Relaxed structures from a DFT study of these cases:
- solid Rh(C8H12)(C9H7) (C8H12 has SMILES CC1=C(C)C(C)=C1C, C9H7 has SMILES c1cc[c-]2cccc2c1); molecular crystal, 2 formula units per primitive cell, hypothetical packing copied from the Co analogue
- gaseous Rh(C8H12)(C9H7) (C8H12 has SMILES CC1=C(C)C(C)=C1C, C9H7 has SMILES c1cc[c-]2cccc2c1); 2 formula units per primitive cell, hypothetical packing copied from the Co analogue

They can include metastable forms, forms that only their symmetry keeps from distorting, and reference structures, such as a clean host or a free molecule. Many lattices were held, and may come from another functional.

The crystal (Rh(C8H12)(C9H7)), relaxed in rev-vdW-DF2 with the lattice free:
{"group": "P2_1", "cell": {"a": 6.994, "b": 8.061, "c": 12.661, "beta": 102.36}, "sites": [["C", "2a", 0.1452, 0.1765, 0.5334], ["C", "2a", 0.193, 0.2084, 0.1881], ["C", "2a", 0.228, 0.2649, 0.6251], ["C", "2a", 0.2443, 0.7602, 0.2364], ["C", "2a", 0.2453, 0.9847, 0.9341], ["C", "2a", 0.2478, 0.4637, 0.963], ["C", "2a", 0.2517, 0.647, 0.324], ["C", "2a", 0.2591, 0.0671, 0.4831], ["C", "2a", 0.2938, 0.7371, 0.7067], ["C", "2a", 0.3554, 0.3037, 0.1579], ["C", "2a", 0.3766, 0.4121, 0.067], ["C", "2a", 0.4118, 0.9222, 0.8897], ["C", "2a", 0.4322, 0.249, 0.6691], ["C", "2a", 0.4329, 0.8134, 0.7993], ["C", "2a", 0.4381, 0.8199, 0.2376], ["C", "2a", 0.4508, 0.6406, 0.3846], ["C", "2a", 0.4576, 0.0484, 0.5227], ["H", "2a", 0.0115, 0.6887, 0.5009], ["H", "2a", 0.0527, 0.2741, 0.1629], ["H", "2a", 0.0971, 0.4854, 0.9726], ["H", "2a", 0.1124, 0.7944, 0.1776], ["H", "2a", 0.1198, 0.0208, 0.8694], ["H", "2a", 0.1282, 0.5803, 0.3433], ["H", "2a", 0.1383, 0.3466, 0.6638], ["H", "2a", 0.1765, 0.0846, 0.1501], ["H", "2a", 0.1786, 0.8263, 0.6701], ["H", "2a", 0.1874, 0.9955, 0.4123], ["H", "2a", 0.1938, 0.8885, 0.9841], ["H", "2a", 0.2203, 0.6272, 0.7322], ["H", "2a", 0.2209, 0.1901, 0.2763], ["H", "2a", 0.2432, 0.3675, 0.9], ["H", "2a", 0.29, 0.0938, 0.9859], ["H", "2a", 0.3018, 0.5795, 0.9333], ["H", "2a", 0.3704, 0.6974, 0.6434], ["H", "2a", 0.4558, 0.4634, 0.5155], ["H", "2a", 0.4778, 0.9108, 0.1825], ["Rh", "2a", 0.4332, 0.545, 0.213]]}

A free molecule (17 C, 19 H and 1 Rh atoms), relaxed in rev-vdW-DF2:
37
pbc="F F F"
H -2.913 -2.25 2.742
H -0.973 -3.768 2.433
H -2.64 0.214 2.637
H 1.301 -2.869 2.01
H 2.573 0.817 -3.342
H 3.154 -0.069 -1.909
H 2.94 1.697 -1.837
H -0.439 3.173 -2.863
H 0.614 3.517 -1.468
H -1.135 3.287 -1.227
H 0.131 -2.367 -2.823
H -0.277 -2.596 -1.102
H 1.419 -2.363 -1.591
H -2.839 -0.044 -2.35
H -2.882 1.001 -0.907
H -2.633 -0.752 -0.727
H 2.066 2.262 1.864
H -0.609 2.356 2.267
H 2.826 -0.332 1.721
C -1.926 -1.819 2.559
C -0.814 -2.689 2.382
C -1.78 -0.448 2.503
C 0.452 -2.195 2.148
C 2.515 0.765 -2.239
C -0.262 2.937 -1.797
C 0.384 -2.049 -1.795
C -2.392 0.122 -1.353
C 1.405 1.401 1.941
C -0.012 1.454 2.15
C 1.81 0.029 1.86
C -0.489 0.101 2.282
C 0.648 -0.789 2.101
C 1.112 0.575 -1.786
C -0.043 1.479 -1.602
C 0.232 -0.58 -1.629
C -0.922 0.322 -1.446
Rh 0.398 0.47 0.188
